Relaxed structures from a DFT study of a free-standing (-111) film of 2 cation layers cut from monoclinic (P21/c) ZrO2; with 4 × (O replaced by 2 F) on each face per 44 Å² cell

They can include metastable forms, forms that only their symmetry keeps from distorting, and reference structures, such as a clean host or a free molecule. Many lattices were held, and may come from another functional. Learned potentials proposed many of the starting structures, and made any amorphous part.

A film (16 F, 8 O and 8 Zr atoms), relaxed in r2SCAN+rVV10:
32
Lattice="6.7597 0 0 3.2553 6.5656 0 0 0 22.1" pbc="T T F"
F 3.63 4.097 7.005
F 1.588 1.945 7.368
F 4.065 1.219 7.856
F 5.434 5.676 8.102
F 8.241 4.524 8.269
F 5.537 3.321 8.779
Zr 3.56 4.662 8.795
O 6.812 0.119 8.883
Zr 2.056 1.03 8.933
Zr 5.322 1.328 9.495
F 3.303 2.682 9.609
O 3.762 0.013 9.93
Zr 7.015 4.553 9.928
O 7.425 2.274 10.102
F 4.963 5.04 10.415
O 8.965 4.797 10.626
O 5.295 1.696 11.478
F 2.537 1.453 11.688
O 6.834 4.219 12.002
Zr 7.245 1.94 12.175
O 3.739 6.48 12.174
F 4.197 3.812 12.494
Zr 8.939 5.165 12.609
Zr 5.445 5.462 13.173
O 7.449 6.374 13.221
Zr 3.94 1.83 13.307
F 1.963 3.172 13.323
F 6.02 1.97 13.834
F 2.068 0.816 14.001
F 3.435 5.274 14.248
F 5.913 4.549 14.74
F 3.87 2.402 15.095

A film (16 F, 8 O and 8 Zr atoms), relaxed in r2SCAN+rVV10:
32
Lattice="6.7597 0 0 3.2553 6.5656 0 0 0 21.9" pbc="T T F"
F 3.671 4.348 6.997
F 4.729 1.306 7.669
F 1.867 1.815 7.828
F 8.292 4.522 8.303
F 5.507 5.711 8.345
Zr 3.598 4.64 8.835
F 5.501 3.48 8.88
O 0.11 0.043 9.198
Zr 2.031 0.945 9.509
Zr 5.414 1.408 9.457
F 3.424 2.645 9.636
O 3.933 0.052 9.935
Zr 7.048 4.601 9.92
O 7.298 2.384 10.148
O 8.953 4.68 10.721
F 5.081 5.264 10.663
O 5.244 1.763 11.535
O 2.282 1.324 11.688
O 6.829 4.173 12.056
F 3.51 6.457 12.129
Zr 7.164 2.073 12.257
F 4.06 3.854 12.479
Zr 8.79 5.027 12.684
Zr 3.831 1.757 13.123
Zr 5.37 5.459 13.153
O 7.361 6.308 13.229
F 1.843 3.145 13.511
F 5.984 1.753 13.866
F 1.918 0.702 14.053
F 3.387 5.348 14.209
F 5.895 4.434 14.625
F 3.814 2.404 14.903

A film (16 F, 8 O and 8 Zr atoms), relaxed in r2SCAN+rVV10:
32
Lattice="6.7597 0 0 3.2553 6.5656 0 0 0 21.8" pbc="T T F"
F 3.63 4.439 6.977
F 1.588 2.014 7.69
F 4.04 1.121 7.976
F 8.254 4.662 8.257
F 5.602 5.767 8.313
Zr 3.626 4.671 8.834
O 5.415 3.459 8.878
O 0.122 0.138 9.046
Zr 2.052 1.05 9.261
Zr 5.415 1.522 9.404
F 3.288 2.703 9.67
Zr 6.949 4.453 9.784
F 3.925 0.018 10.071
O 7.338 2.399 10.076
O 8.93 4.733 10.626
F 5.104 5.352 10.622
O 5.261 1.709 11.403
O 2.285 1.308 11.563
O 6.807 4.115 11.955
F 3.487 6.444 12.035
Zr 7.2 2.023 12.184
F 4.052 3.808 12.341
Zr 8.755 5.012 12.56
Zr 3.805 1.739 13.02
Zr 5.343 5.434 13.008
O 7.318 6.293 13.103
F 1.848 3.126 13.409
F 5.942 1.737 13.748
F 1.847 0.702 13.901
F 3.378 5.299 14.081
F 5.866 4.417 14.493
F 3.766 2.307 14.823

A film (16 F, 8 O and 8 Zr atoms), relaxed in r2SCAN+rVV10:
32
Lattice="6.7597 0 0 3.2553 6.5656 0 0 0 21.9" pbc="T T F"
F 3.65 4.127 7.021
F 1.557 2.035 7.442
F 4.08 1.175 7.927
F 5.626 5.722 8.051
F 8.257 4.577 8.226
O 0.134 0.128 8.82
Zr 3.661 4.626 8.83
Zr 2.086 1.008 8.912
O 5.481 3.393 8.958
Zr 5.482 1.469 9.466
F 3.298 2.542 9.749
Zr 7.007 4.428 9.816
F 3.947 0.005 9.968
O 7.514 2.266 10.186
F 5.106 5.458 10.334
O 9.006 4.72 10.507
O 5.352 1.688 11.455
F 3.518 6.418 11.904
O 6.864 4.439 11.955
O 2.55 0.78 12.092
F 4.247 3.961 12.115
Zr 7.305 1.935 12.352
Zr 8.856 4.94 12.467
Zr 3.914 2.003 13.024
O 2.078 3.061 13.04
Zr 5.323 5.609 13.054
F 7.954 6.549 13.351
F 5.903 2.571 13.729
F 1.038 0.765 14.005
F 3.515 5.039 14.044
F 6.209 5.205 14.657
F 3.653 1.778 14.879

A film (16 F, 8 O and 8 Zr atoms), relaxed in r2SCAN+rVV10:
32
Lattice="6.7597 0 0 3.2553 6.5656 0 0 0 21.9" pbc="T T F"
F 3.648 4.27 6.992
F 1.532 2.023 7.324
F 4.046 1.196 7.85
F 5.622 5.738 8.113
F 8.273 4.58 8.208
O 0.143 0.16 8.83
Zr 2.062 1.078 8.846
Zr 3.653 4.667 8.829
O 5.445 3.432 8.889
Zr 5.44 1.501 9.389
F 3.248 2.643 9.614
Zr 6.981 4.453 9.757
F 3.919 0.022 9.895
O 7.447 2.339 10.02
F 5.112 5.378 10.448
O 8.988 4.8 10.54
O 5.295 1.691 11.362
F 2.411 1.112 11.455
O 6.837 4.151 11.88
F 3.605 6.469 12.007
Zr 7.301 2.038 12.145
F 4.274 3.848 12.286
Zr 8.843 4.989 12.513
O 2.077 3.058 13.013
Zr 3.87 1.824 13.073
Zr 5.461 5.414 13.052
O 7.381 6.331 13.071
F 6.011 1.907 13.695
F 1.903 0.752 13.79
F 3.479 5.294 14.051
F 5.993 4.464 14.571
F 3.876 2.229 14.908
